Relaxed surfaces of Ba3Bi4 (Fdd2)

Miller indices refer to the conventional cell with roughly a = 16.5 Å, b = 20.2 Å, c = 6.8 Å. A slab's termination, or an adsorbate's site, needn't be the most stable one. Unless it was free, the lattice is the bulk crystal's, which may come from another functional.

A (111) slab (12 Ba and 16 Bi atoms), relaxed in r2SCAN+rVV10 with the first 12 atoms held:
28
Lattice="9.0727 0 0 1.2549 10.6933 0 0 0 27.0182" pbc="T T F"
Bi 8.406 6.636 11.523
Ba 7.003 10.005 11.548
Bi 8.821 1.167 11.923
Bi 4.615 2.693 12.14
Bi 2.614 0.561 12.938
Ba 1.428 4.175 13.129
Ba 5.734 5.763 13.89
Bi 2.541 7.293 14.581
Bi 7.077 8.997 15.103
Ba 10.27 10.651 15.387
Ba 4.709 1.7 15.647
Bi 7.897 3.481 15.657
Ba 8.302 7.855 8.066
Bi 5.129 9.155 8.584
Bi 8.401 0.236 9.098
Ba 2.472 1.761 9.426
Bi 1.231 5.32 9.536
Ba 7.265 3.506 9.814
Bi 5.581 6.633 10.155
Ba 2.551 8.394 11.015
Bi 3.011 4.869 16.414
Ba 8.99 6.716 16.968
Bi 5.872 4.752 17.55
Ba 4.457 8.21 17.478
Bi 7.628 9.952 17.947
Bi 2.104 0.858 18.087
Ba 8.129 2.213 18.918
Bi 1.372 9.505 19.058

A (130) slab (24 Ba and 32 Bi atoms), relaxed in r2SCAN+rVV10 with the first 28 atoms held:
56
Lattice="6.7483 0 0 0 27.2561 0 0 0 26.6972" pbc="T T F"
Bi 5.259 23.892 11.059
Bi 4.914 5.885 11.235
Bi 3.227 1.313 11.308
Bi 3.572 10.158 11.321
Ba 1.512 16.091 11.69
Ba 6.574 2.679 11.777
Ba 1.512 7.193 11.848
Ba 0.154 11.642 11.769
Ba 6.574 20.605 11.76
Ba 1.842 25.27 11.769
Bi 3.572 13.126 12.217
Bi 3.227 21.972 12.23
Bi 4.914 17.399 12.303
Bi 5.259 26.648 12.479
Bi 1.885 4.443 14.218
Bi 1.54 13.692 14.394
Bi 6.601 9.12 14.467
Bi 0.198 17.965 14.48
Ba 4.887 23.898 14.849
Ba 3.2 1.156 14.92
Ba 5.216 5.821 14.928
Ba 3.2 10.486 14.937
Ba 3.529 19.449 14.928
Ba 4.887 15 15.007
Bi 6.601 2.523 15.389
Bi 0.198 20.933 15.377
Bi 1.54 25.206 15.462
Bi 1.885 7.199 15.638
Bi 1.584 16.207 7.764
Bi 6.64 20.876 8.221
Bi 1.353 25.033 8.231
Ba 5.134 17.531 8.635
Ba 3.253 21.991 8.599
Bi 1.592 0.71 8.711
Ba 5.253 8.341 8.749
Ba 3.079 13.011 8.678
Ba 4.923 26.516 8.689
Ba 3.246 3.925 8.83
Bi 6.601 4.948 8.936
Bi 1.815 9.607 8.964
Bi 6.504 14.204 9.161
Bi 1.812 18.809 9.377
Bi 5.186 12.283 17.321
Bi 3.13 16.888 17.536
Bi 5.189 21.485 17.734
Bi 3.227 26.143 17.761
Ba 1.879 22.75 17.948
Ba 6.621 27.166 17.867
Bi 4.966 3.125 17.986
Ba 1.549 4.575 18.009
Ba 6.453 18.08 18.019
Ba 6.627 9.101 18.098
Ba 1.759 13.561 18.062
Bi 4.727 6.059 18.467
Bi 3.266 10.215 18.476
Bi 4.959 14.884 18.933

A (331) slab (18 Ba and 24 Bi atoms), relaxed in r2SCAN+rVV10 with the first 14 atoms held:
42
Lattice="13.1679 0 0 -5.3865 12.1017 0 0 0 26.0281" pbc="T T F"
Bi 7.545 6.737 11.547
Bi 4.826 2.581 11.929
Bi -1.632 4.076 12.416
Ba 4.05 6.12 12.377
Ba 6.793 10.122 12.569
Ba 1.278 1.957 12.651
Bi 0.835 7.817 12.689
Ba 8.04 3.59 13.329
Bi 10.831 1.304 13.419
Bi 3.255 9.486 13.428
Ba 0.209 11.497 13.44
Ba -2.713 7.431 13.562
Bi -3.329 10.992 14.382
Bi 6.841 7.015 14.482
Bi -0.597 9.071 8.061
Bi 3.673 6.37 8.797
Ba 9.101 8.61 8.905
Ba 4.023 0.262 9.044
Ba 6.446 4.311 9.127
Bi 5.983 10.263 9.087
Bi 2.9 3.614 9.677
Ba 0.171 6.021 9.675
Ba 2.519 9.68 9.746
Bi -4.828 11.995 9.766
Ba 10.611 1.572 9.885
Bi 9.79 5.18 10.079
Bi 7.148 1.118 10.549
Bi -1.223 9.424 10.985
Bi 2.046 4.578 14.897
Bi 12.862 0.343 15.596
Bi 6.349 1.935 15.926
Ba -1.204 3.93 16.108
Bi 4.523 8.541 16.096
Ba 3.719 11.912 16.189
Ba 1.096 7.805 16.365
Bi 8.599 5.5 16.534
Ba 2.918 1.438 16.752
Ba 4.996 5.104 16.914
Ba 8.089 9.191 16.941
Bi -2.253 7.22 17.137
Bi 0.303 11.355 17.069
Bi 1.728 4.596 17.912

A (311) slab (18 Ba and 24 Bi atoms), relaxed in r2SCAN+rVV10 with the first 17 atoms held:
42
Lattice="10.7667 0 0 -3.1723 12.7801 0 0 0 28.5354" pbc="T T F"
Bi 9.781 3.602 12.074
Ba 3.22 7.705 12.123
Ba 6.564 1.568 12.189
Bi 2.015 11.13 13.071
Ba -0.935 9.009 13.42
Bi 6.589 7.428 13.644
Ba 2.198 3.003 13.757
Bi 9.514 1.501 14.338
Bi -2.074 12.371 14.448
Ba 5.466 10.752 14.637
Bi 1.205 6.401 14.816
Ba 8.603 4.93 15.29
Bi 5.424 3.028 15.387
Bi 2.283 9.162 15.452
Bi 7.666 8.422 16.297
Ba 1.105 12.525 16.346
Ba 4.449 6.388 16.412
Ba 5.596 3.061 8.126
Bi 4.305 6.149 8.935
Ba 1.192 4.365 9.345
Bi 8.804 2.639 9.389
Ba 1.097 10.994 9.718
Bi -2.212 9.455 9.959
Bi 3.265 1.596 10.236
Bi 0.112 7.658 10.159
Ba 7.598 6.099 10.497
Ba 10.716 0.021 11.043
Bi 4.333 10.963 11.132
Bi 4.394 4.272 11.276
Bi 3.068 3.178 17.354
Ba 0.025 1.091 17.782
Bi 4.243 11.753 17.862
Ba 0.083 7.858 18.016
Bi -0.982 4.505 18.646
Bi 7.477 6.378 18.64
Ba 6.549 2.799 18.812
Bi 3.452 8.893 18.827
Bi -0.909 11.241 18.955
Ba 6.706 9.83 19.592
Bi 3.11 1.283 19.707
Bi 8.442 0.194 20.394
Ba 2.134 11.437 20.743

A (551) slab (30 Ba and 40 Bi atoms), relaxed in r2SCAN+rVV10 with the first 24 atoms held:
70
Lattice="13.2464 0 0 5.3546 18.0799 0 0 0 27.8412" pbc="T T F"
Bi 14.337 10.026 11.726
Ba 2.527 2.183 12.277
Bi 3.504 5.739 12.507
Ba 17.194 14.744 12.524
Bi 12.697 0.256 12.662
Bi 9.742 12.877 12.753
Ba 10.719 16.382 12.963
Bi 5.751 7.595 13.343
Ba 6.623 11.164 13.345
Bi 7.496 14.813 13.378
Bi 8.441 3.429 13.811
Bi 12.156 9.234 13.782
Ba 9.299 6.97 13.929
Ba 13.246 12.738 13.952
Bi 14.337 16.323 14.152
Ba 2.527 8.48 14.703
Bi 16.751 12.036 14.933
Ba 11.84 2.961 14.951
Bi 12.697 6.553 15.089
Bi 4.388 1.094 15.179
Ba 5.365 4.6 15.389
Bi 2.141 3.031 15.805
Bi 5.751 13.892 15.769
Ba 6.623 17.461 15.771
Bi 9.648 0.26 8.071
Ba 10.558 3.71 8.324
Bi 7.312 2.121 8.494
Ba 11.883 16.77 8.603
Bi 17.52 14.631 8.923
Bi 13.803 9.022 8.962
Ba 13.171 0.1 9.211
Ba 14.766 12.465 9.187
Bi 13.994 3.588 9.257
Ba 7.746 14.191 9.901
Bi 8.779 17.552 10.116
Ba 3.881 8.526 10.174
Bi 4.931 11.999 10.201
Bi 11.423 13.582 10.306
Bi 9.756 6.501 10.364
Ba 10.745 9.937 10.541
Bi 7.432 8.378 10.81
Bi 5.751 1.273 10.997
Ba 6.669 4.773 11.001
Ba 13.325 6.379 11.349
Bi 13.906 15.294 11.293
Bi 12.064 2.988 11.467
Ba 9.272 0.735 11.636
Bi 8.612 9.76 15.965
Ba 7.935 0.964 16.373
Ba 9.235 13.222 16.507
Bi 11.272 16.066 16.508
Bi 8.824 4.498 16.59
Ba 15.792 14.926 16.934
Bi 11.445 0.281 17.438
Ba 12.046 9.837 17.447
Bi 4.544 7.359 17.492
Bi 12.681 13.45 17.488
Ba 5.465 10.791 17.678
Bi 11.333 6.389 17.83
Ba 14.727 5.717 18.074
Bi 13.816 1.981 18.258
Bi 15.591 9.202 18.278
Bi 8.793 16.042 18.405
Ba 7.95 7.318 18.546
Ba 4.137 1.332 18.658
Bi 8.838 10.624 18.85
Bi 6.821 3.799 18.89
Ba 10.462 2.986 19.345
Ba 11.823 15.823 19.895
Bi 7.536 1.117 20.008

A (531) slab (24 Ba and 32 Bi atoms), relaxed in r2SCAN+rVV10 with the first 28 atoms held:
56
Lattice="14.3876 0 0 2.518 14.6515 0 0 0 25.3453" pbc="T T F"
Bi 2.546 5.015 10.657
Bi 7.027 5.033 10.935
Ba 14.633 7.836 10.875
Ba 9.784 7.658 11.035
Ba 4.783 7.938 11.089
Bi 7.446 10.51 11.275
Bi 2.479 10.894 11.279
Bi 12.266 13.368 11.378
Ba 7.338 1.447 11.533
Bi 7.299 13.502 11.738
Ba 12.187 1.357 11.754
Ba 2.337 1.593 11.778
Bi 9.739 4.119 11.932
Bi 14.22 4.387 11.854
Bi 12.185 8.94 13.413
Ba 9.886 11.76 13.631
Bi 2.279 8.957 13.691
Ba 5.036 11.582 13.791
Ba 14.423 11.862 13.846
Bi 9.601 0.167 14.035
Bi 2.698 14.434 14.032
Bi 5 2.64 14.134
Ba 2.59 5.371 14.29
Bi 14.421 2.774 14.494
Ba 7.44 5.281 14.511
Ba 11.977 5.518 14.535
Bi 9.473 8.311 14.611
Bi 4.992 8.044 14.689
Bi 7.143 0.978 7.891
Bi 11.869 0.876 8.125
Ba 9.399 3.585 8.264
Ba 5.032 3.84 8.34
Ba 14.356 3.438 8.444
Bi 7.319 6.609 8.443
Bi 2.576 9.416 8.661
Ba 14.672 12.124 8.841
Bi 4.448 0.322 9.014
Ba 4.975 11.972 9.097
Ba 9.58 12.368 9.111
Bi 0.179 0.101 9.157
Bi 11.865 5.362 9.858
Bi 12.095 10.39 10.536
Bi 14.456 7.58 15.697
Bi 7.654 12.824 16.202
Ba 2.73 0.921 16.3
Bi 9.83 3.624 16.436
Ba 12.129 0.91 16.511
Ba 7.118 1.336 16.637
Bi 11.818 13.087 16.556
Bi 4.721 3.899 16.808
Ba 7.131 9.441 17.044
Ba 12.067 9.536 17.077
Ba 2.533 9.733 17.093
Bi 9.656 6.621 17.17
Bi 5.008 12.24 17.459
Bi 14.487 12.181 17.515

A (230) slab (48 Ba and 64 Bi atoms), relaxed in r2SCAN+rVV10 with the first 42 atoms held:
112
Lattice="13.4967 0 0 -3.3742 32.504 0 0 0 26.4842" pbc="T T F"
Bi 3.227 9.746 11.396
Bi 9.975 9.746 11.396
Bi 0.198 20.814 11.455
Bi 6.946 20.814 11.455
Ba -1.862 23.804 11.815
Ba 4.887 23.804 11.815
Ba 1.842 13.036 11.918
Ba 8.59 13.036 11.918
Ba 4.887 2.268 12.02
Ba 11.635 2.268 12.02
Bi 0.198 5.258 12.381
Bi 6.946 5.258 12.381
Bi 3.227 16.325 12.439
Bi 9.975 16.325 12.439
Bi 1.54 24.876 12.783
Bi 8.288 24.876 12.783
Bi 5.259 14.147 12.998
Bi 12.007 14.147 12.998
Ba 3.529 6.546 13.242
Ba 10.277 6.546 13.242
Ba 3.2 28.101 13.198
Ba 9.948 28.101 13.198
Ba -0.175 17.496 13.286
Ba 6.574 17.496 13.286
Bi 1.885 31.45 13.486
Bi 8.633 31.45 13.486
Bi -1.835 20.721 13.702
Bi 4.914 20.721 13.702
Bi -0.147 29.271 14.046
Bi 6.601 29.271 14.046
Bi 0.198 7.835 14.104
Bi 6.946 7.835 14.104
Ba 4.887 10.825 14.464
Ba 11.635 10.825 14.464
Ba 1.842 0.057 14.567
Ba 8.59 0.057 14.567
Ba 1.512 21.793 14.669
Ba 8.261 21.793 14.669
Bi 3.572 24.783 15.03
Bi 10.32 24.783 15.03
Bi 3.227 3.347 15.088
Bi 9.975 3.347 15.088
Ba -0.032 22.06 8.04
Ba 6.706 22.076 8.03
Bi -1.698 25.22 8.093
Bi 5.038 25.218 8.084
Ba 9.997 32.489 8.499
Bi 3.307 22.78 8.726
Bi 10.063 22.791 8.732
Bi 3.178 1.134 8.803
Bi 10.048 1.117 8.905
Bi 6.485 18.808 9.133
Bi -0.199 18.753 9.226
Ba 8.496 4.164 9.334
Ba 1.819 26.107 9.311
Ba 8.545 26.106 9.329
Ba 1.828 4.275 9.378
Ba 11.77 15.448 9.544
Ba 5.077 15.461 9.534
Bi 1.687 16.358 9.802
Bi 8.388 16.451 9.829
Bi 3.207 29.311 9.897
Bi 9.916 29.333 9.903
Bi 5.119 5.481 10.039
Bi 11.863 5.454 10.018
Bi -1.504 27.161 10.417
Bi 5.22 27.104 10.454
Ba -0.12 30.55 10.509
Ba 3.381 19.578 10.59
Ba 10.11 19.566 10.592
Ba 6.42 30.514 10.58
Ba -0.237 8.698 10.677
Ba 6.524 8.701 10.675
Bi 5.071 12.043 10.704
Bi 11.816 12.047 10.69
Bi 1.482 1.328 11.301
Bi 8.26 1.277 11.297
Bi 1.479 11.768 15.181
Bi 8.259 11.822 15.198
Bi 11.815 1.044 15.795
Bi 5.073 1.051 15.779
Ba -0.238 4.393 15.807
Ba 6.526 4.393 15.809
Ba 9.789 15.08 15.912
Ba 0.008 26.017 15.894
Ba 6.737 26.032 15.894
Ba 3.26 15.05 15.97
Bi 8.596 18.501 16.032
Bi 1.869 18.428 16.068
Bi 5.118 7.613 16.445
Bi 11.863 7.64 16.465
Bi -0.209 16.249 16.568
Bi 6.584 16.302 16.596
Bi 5.004 29.12 16.644
Bi -1.673 29.268 16.695
Ba 8.38 30.153 16.939
Ba 1.719 30.133 16.954
Ba 1.826 8.819 17.105
Ba 8.496 8.928 17.149
Ba -1.581 19.48 17.154
Ba 5.198 19.503 17.176
Bi 9.949 26.867 17.231
Bi 3.091 26.773 17.372
Bi 10.06 11.969 17.581
Bi 3.178 11.961 17.676
Bi -0.075 22.779 17.749
Bi 6.698 22.843 17.761
Ba -0.124 13.106 17.995
Bi 1.664 20.351 18.396
Bi 8.425 20.405 18.398
Ba 3.329 23.507 18.446
Ba 10.095 23.552 18.448

A (230) slab (48 Ba and 64 Bi atoms), relaxed in r2SCAN+rVV10 with the first 42 atoms held:
112
Lattice="13.4967 0 0 -3.3742 32.504 0 0 0 26.4842" pbc="T T F"
Bi 3.227 9.746 11.396
Bi 9.975 9.746 11.396
Bi 0.198 20.814 11.455
Bi 6.946 20.814 11.455
Ba -1.862 23.804 11.815
Ba 4.887 23.804 11.815
Ba 1.842 13.036 11.918
Ba 8.59 13.036 11.918
Ba 4.887 2.268 12.02
Ba 11.635 2.268 12.02
Bi 0.198 5.258 12.381
Bi 6.946 5.258 12.381
Bi 3.227 16.325 12.439
Bi 9.975 16.325 12.439
Bi 1.54 24.876 12.783
Bi 8.288 24.876 12.783
Bi 5.259 14.147 12.998
Bi 12.007 14.147 12.998
Ba 3.529 6.546 13.242
Ba 10.277 6.546 13.242
Ba 3.2 28.101 13.198
Ba 9.948 28.101 13.198
Ba -0.175 17.496 13.286
Ba 6.574 17.496 13.286
Bi 1.885 31.45 13.486
Bi 8.633 31.45 13.486
Bi -1.835 20.721 13.702
Bi 4.914 20.721 13.702
Bi -0.147 29.271 14.046
Bi 6.601 29.271 14.046
Bi 0.198 7.835 14.104
Bi 6.946 7.835 14.104
Ba 4.887 10.825 14.464
Ba 11.635 10.825 14.464
Ba 1.842 0.057 14.567
Ba 8.59 0.057 14.567
Ba 1.512 21.793 14.669
Ba 8.261 21.793 14.669
Bi 3.572 24.783 15.03
Bi 10.32 24.783 15.03
Bi 3.227 3.347 15.088
Bi 9.975 3.347 15.088
Ba -0.039 22.077 8.042
Ba 6.711 22.066 8.031
Bi -1.707 25.233 8.09
Bi 5.042 25.21 8.084
Ba 9.999 32.493 8.487
Bi 3.314 22.772 8.726
Bi 10.055 22.803 8.736
Bi 3.178 1.132 8.815
Bi 10.066 1.125 8.897
Bi -0.236 18.787 9.176
Bi 6.516 18.783 9.172
Ba 8.501 4.168 9.335
Ba 1.82 26.103 9.311
Ba 8.541 26.113 9.333
Ba 1.822 4.276 9.377
Ba 5.049 15.457 9.542
Ba 11.8 15.457 9.538
Bi 1.664 16.409 9.818
Bi 8.411 16.411 9.807
Bi 3.209 29.304 9.897
Bi 9.912 29.344 9.912
Bi 5.118 5.478 10.037
Bi 11.863 5.459 10.021
Bi -1.507 27.164 10.417
Bi 5.221 27.1 10.456
Ba -0.113 30.539 10.518
Ba 3.372 19.573 10.59
Ba 10.118 19.571 10.592
Ba 6.411 30.525 10.565
Ba -0.232 8.7 10.679
Ba 6.519 8.703 10.673
Bi 5.068 12.047 10.699
Bi 11.817 12.048 10.696
Bi 1.479 1.326 11.306
Bi 8.266 1.279 11.281
Bi 1.477 11.767 15.175
Bi 8.266 11.817 15.21
Bi 5.068 1.046 15.785
Bi 11.818 1.045 15.789
Ba -0.233 4.391 15.805
Ba 6.52 4.39 15.811
Ba 9.783 15.071 15.924
Ba 0 26.021 15.893
Ba 6.741 26.029 15.894
Ba 3.264 15.06 15.962
Bi 8.597 18.499 16.027
Bi 1.867 18.432 16.068
Bi 5.118 7.615 16.447
Bi 11.863 7.633 16.463
Bi -0.211 16.251 16.57
Bi 6.584 16.298 16.591
Bi -1.703 29.199 16.672
Bi 5.032 29.176 16.672
Ba 1.688 30.137 16.944
Ba 8.415 30.143 16.945
Ba 1.821 8.817 17.106
Ba 8.502 8.925 17.149
Ba -1.582 19.484 17.151
Ba 5.197 19.497 17.175
Bi 3.13 26.804 17.323
Bi 9.897 26.82 17.296
Bi 10.073 11.964 17.59
Bi 3.178 11.961 17.666
Bi -0.069 22.789 17.75
Bi 6.692 22.831 17.757
Ba -0.121 13.106 17.999
Bi 1.666 20.361 18.396
Bi 8.419 20.392 18.399
Ba 3.335 23.521 18.442
Ba 10.088 23.531 18.453

A (551) slab (30 Ba and 40 Bi atoms), relaxed in r2SCAN+rVV10 with the first 28 atoms held:
70
Lattice="13.2464 0 0 5.3546 18.0799 0 0 0 29.2097" pbc="T T F"
Bi 2.141 3.031 12.32
Bi 5.751 13.892 12.285
Ba 6.623 17.461 12.287
Bi 12.156 15.531 12.724
Bi 8.441 9.726 12.753
Ba 7.892 0.955 12.894
Ba 9.299 13.267 12.871
Bi 8.982 4.54 13.094
Ba 15.774 14.777 13.645
Bi 11.396 0.254 13.875
Ba 11.84 9.258 13.893
Bi 12.697 12.85 14.031
Bi 4.388 7.391 14.121
Ba 5.365 10.897 14.332
Bi 13.642 2.109 14.711
Ba 14.515 5.678 14.713
Bi 15.388 9.328 14.747
Bi 6.802 3.748 15.151
Bi 8.441 16.023 15.179
Ba 3.944 1.485 15.297
Ba 7.892 7.252 15.32
Bi 8.982 10.837 15.52
Ba 10.419 2.994 16.072
Bi 11.396 6.551 16.302
Ba 11.84 15.555 16.319
Bi 7.342 1.067 16.457
Bi 4.388 13.688 16.547
Ba 5.365 17.194 16.758
Bi 13.677 15.168 8.022
Ba 16.913 14.784 9.173
Bi 9.544 12.965 9.255
Ba 10.674 16.325 9.5
Bi 7.251 14.798 9.745
Ba 6.626 11.2 9.986
Bi 12.119 9.128 10.298
Bi 8.482 3.46 10.36
Ba 9.362 6.976 10.541
Ba 13.05 12.665 10.486
Bi 14.204 16.506 10.612
Ba 15.627 8.664 11.276
Bi 16.668 12.098 11.31
Bi 5.967 8.015 11.452
Ba 11.794 3.085 11.573
Bi 12.76 6.53 11.631
Bi 4.36 1.036 11.726
Ba 5.427 4.465 11.883
Ba 14.417 12.007 16.981
Bi 13.588 8.385 17.164
Bi 3.341 4.401 17.285
Bi 15.369 15.597 17.258
Bi 6.828 10.23 17.666
Ba 7.963 13.62 17.75
Ba 4.013 7.841 17.815
Bi 8.843 17.134 17.934
Ba 10.373 9.435 18.467
Bi 11.464 12.885 18.712
Ba 6.725 4.239 18.789
Bi 12.498 1.905 18.85
Bi 7.425 7.629 18.889
Ba 13.404 5.333 19.05
Bi 6.078 0.818 19.257
Ba 9.467 0.248 19.473
Bi 10.301 3.765 19.593
Bi 13.92 14.366 19.709
Ba 2.691 1.918 19.85
Ba 4.275 14.011 20.019
Bi 3.547 5.271 20.165
Bi 6.792 16.536 20.217
Ba 10.465 15.551 20.693
Bi 7.473 13.834 21.284

A (551) slab (48 Ba and 64 Bi atoms), relaxed in r2SCAN+rVV10 with the first 28 atoms held:
112
Lattice="13.2464 0 0 5.3546 18.0799 0 0 0 36.4887" pbc="T T F"
Ba 10.419 2.994 16.072
Bi 11.396 6.551 16.302
Ba 11.84 15.555 16.319
Bi 7.342 1.067 16.457
Bi 4.388 13.688 16.547
Ba 5.365 17.194 16.758
Bi 13.642 8.406 17.138
Ba 14.515 11.975 17.14
Bi 15.388 15.625 17.173
Bi 3.087 4.24 17.605
Bi 6.802 10.045 17.577
Ba 3.944 7.782 17.724
Ba 7.892 13.549 17.746
Bi 8.982 17.135 17.947
Ba 10.419 9.291 18.498
Ba 6.485 3.772 18.745
Bi 11.396 12.848 18.728
Bi 7.342 7.364 18.883
Bi 12.279 1.905 18.974
Ba 13.256 5.411 19.184
Ba 9.16 0.192 19.566
Bi 10.033 3.842 19.599
Bi 13.642 14.703 19.564
Bi 16.333 10.537 20.032
Bi 6.802 16.342 20.003
Ba 2.537 1.767 20.173
Ba 17.19 14.079 20.15
Bi 3.627 5.352 20.373
Bi 13.626 15.051 8.063
Bi 9.449 12.869 9.309
Ba 16.854 14.811 9.268
Ba 10.602 16.227 9.482
Bi 7.176 14.726 9.799
Ba 6.524 11.168 10.052
Bi 12.18 9.065 10.237
Bi 8.533 3.534 10.435
Ba 9.359 7.012 10.597
Ba 12.951 12.596 10.552
Bi 14.064 16.448 10.633
Ba 15.594 8.611 11.273
Bi 16.576 12.078 11.373
Ba 11.834 3.043 11.473
Bi 5.877 7.937 11.543
Bi 12.758 6.487 11.634
Bi 4.468 0.92 11.742
Ba 5.443 4.358 11.871
Bi 2.131 2.823 12.129
Bi 5.603 13.898 12.361
Ba 6.774 17.349 12.378
Bi 8.308 9.695 12.795
Bi 12.061 15.473 12.766
Ba 7.943 0.963 12.901
Ba 9.174 13.279 12.904
Bi 9.125 4.597 13.196
Bi 11.501 0.237 13.645
Ba 15.615 14.797 13.659
Ba 11.821 9.237 13.855
Bi 4.438 7.17 14.137
Bi 12.551 12.771 14.135
Ba 5.294 10.886 14.357
Ba 14.463 5.59 14.645
Bi 13.679 2.098 14.656
Bi 15.388 9.272 14.736
Bi 6.834 3.775 15.153
Bi 8.431 16.011 15.207
Ba 3.964 1.481 15.277
Ba 7.942 7.259 15.334
Bi 9.09 10.937 15.642
Ba 10.433 15.598 20.944
Bi 5.993 1.092 21.169
Ba 6.514 10.074 21.171
Bi 12.389 8.263 21.316
Bi 7.358 13.669 21.293
Ba 13.331 11.749 21.632
Ba 9.22 6.526 21.932
Bi 10.138 10.163 21.984
Bi 8.306 2.915 22.074
Bi 16.252 16.696 22.271
Ba 11.892 2.158 22.544
Bi 14.602 4.602 22.548
Ba 2.61 8.11 22.599
Bi 3.654 11.658 22.795
Ba 5.122 3.946 23.355
Bi 6.102 7.437 23.744
Ba 6.434 16.326 23.673
Bi 2.186 1.775 23.834
Bi 12.201 14.373 23.936
Ba 13.23 17.918 23.984
Ba 9.039 12.791 24.284
Bi 8.426 9.22 24.406
Bi 11.324 5.035 24.511
Bi 9.99 16.382 24.596
Ba 12.048 8.491 24.953
Bi 14.807 10.968 24.979
Ba 15.809 14.377 24.992
Bi 16.71 17.818 25.077
Ba 5.107 10.199 25.755
Bi 7.212 2.683 26.012
Bi 6.091 13.648 26.058
Ba 1.477 4.94 26.157
Bi 15.432 8.345 26.159
Ba 8.126 6.099 26.318
Bi 0.745 1.464 26.49
Ba 4.189 1.05 26.831
Bi 5.054 4.507 26.959
Bi 8.543 15.125 27.03
Ba 10.625 2.611 27.068
Bi 11.51 5.963 27.373
Ba 12.129 14.79 27.362
Bi 14.706 17.273 27.437
Ba 5.083 16.326 27.978
Bi 15.357 14.585 28.534

A (120) slab (36 Ba and 48 Bi atoms), relaxed in r2SCAN+rVV10 with the first 34 atoms held:
84
Lattice="6.7483 0 0 0 39.4083 0 0 0 29.0583" pbc="T T F"
Bi 6.601 2.923 12.27
Ba 5.216 6.252 12.344
Bi 3.227 22.627 12.27
Ba 1.842 25.957 12.344
Bi 6.601 9.582 12.418
Bi 3.227 29.286 12.418
Ba 3.2 10.856 13.1
Bi 1.54 14.107 13.079
Ba 6.574 30.56 13.1
Bi 4.914 33.811 13.079
Bi 1.885 7.499 13.266
Bi 5.259 27.203 13.266
Bi 0.198 18.311 13.849
Bi 3.572 38.016 13.849
Ba 4.887 15.3 13.894
Ba 1.512 35.004 13.894
Ba 0.154 0 14.529
Ba 3.529 19.704 14.529
Bi 3.572 1.393 15.21
Ba 1.512 4.404 15.165
Bi 0.198 21.097 15.21
Ba 4.887 24.108 15.165
Bi 5.259 12.205 15.793
Bi 1.885 31.909 15.793
Bi 4.914 5.597 15.979
Ba 6.574 8.849 15.958
Bi 1.54 25.301 15.979
Ba 3.2 28.553 15.958
Bi 3.227 10.122 16.64
Bi 6.601 29.826 16.64
Ba 1.842 13.452 16.714
Ba 5.216 33.156 16.714
Bi 3.227 16.782 16.788
Bi 6.601 36.486 16.788
Ba 4.711 19.235 8.128
Bi 5.05 6.894 8.268
Bi 6.283 22.496 8.26
Bi 1.322 20.012 8.474
Ba 2.89 23.26 8.795
Bi 1.258 26.385 8.804
Ba 6.721 3.789 8.862
Bi 3.304 4.779 9.54
Bi 4.936 15.846 9.511
Ba 4.816 27.635 9.541
Ba 1.717 7.919 9.681
Bi 4.989 9.453 9.792
Bi 1.482 29.18 9.799
Bi 6.588 0.631 10.287
Ba 6.629 12.637 10.323
Ba 3.33 32.216 10.412
Bi 3.244 13.533 10.639
Ba 1.528 16.939 10.723
Bi 6.716 33.439 10.7
Bi 5.517 24.417 10.947
Ba 5.149 36.704 10.941
Ba 3.27 1.723 11.531
Bi 1.706 37.783 11.467
Bi 4.841 18.121 11.554
Ba 0.014 21.255 11.638
Ba 0.014 18.153 17.421
Bi 4.841 21.288 17.504
Ba 3.27 37.685 17.528
Bi 1.706 1.626 17.591
Ba 5.149 2.704 18.117
Bi 5.517 14.991 18.111
Ba 1.528 22.47 18.335
Bi 6.716 5.969 18.358
Bi 3.244 25.875 18.42
Ba 3.33 7.192 18.646
Ba 6.629 26.771 18.735
Bi 6.588 38.777 18.772
Bi 1.482 10.228 19.26
Bi 4.989 29.955 19.266
Ba 1.717 31.489 19.377
Ba 4.816 11.773 19.518
Bi 4.936 23.563 19.547
Bi 3.304 34.629 19.519
Ba 6.721 35.62 20.196
Bi 1.258 13.023 20.254
Ba 2.89 16.148 20.263
Bi 1.322 19.397 20.584
Bi 6.283 16.912 20.799
Bi 5.05 32.514 20.791
Ba 4.711 20.174 20.931
